Relaxed crystal structures

FeCuSn (P4/nmm), relaxed in r2SCAN:
{"group": "P4/nmm", "origin": 2, "cell": {"a": 3.794, "c": 6.495}, "sites": [["Fe", "2a", 0.75, 0.25, 0], ["Cu", "2c", 0.25, 0.25, 0.2724], ["Sn", "2c", 0.25, 0.25, 0.6804]]}

Gd2Cu2Tl (Cmmm), relaxed in r2SCAN:
{"group": "Cmmm", "cell": {"a": 4.194, "b": 14.11, "c": 3.719}, "sites": [["Gd", "4i", 0, 0.1343, 0], ["Cu", "4j", 0, 0.2975, 0.5], ["Tl", "2c", 0.5, 0, 0.5]]}

Gd2Cu2Tl (P4/mbm), relaxed in r2SCAN:
{"group": "P4/mbm", "cell": {"a": 7.53, "c": 3.844}, "sites": [["Gd", "4h", 0.174, 0.674, 0.5], ["Cu", "4g", 0.383, 0.883, 0], ["Tl", "2a", 0, 0, 0]]}

MnFe8 (I4/mmm), relaxed in r2SCAN:
{"group": "I4/mmm", "cell": {"a": 2.879, "c": 25.816}, "sites": [["Mn", "2a", 0, 0, 0], ["Fe", "4e", 0, 0, 0.1126], ["Fe", "4e", 0, 0, 0.2227], ["Fe", "4e", 0, 0, 0.3324], ["Fe", "4e", 0, 0, 0.4417]]}
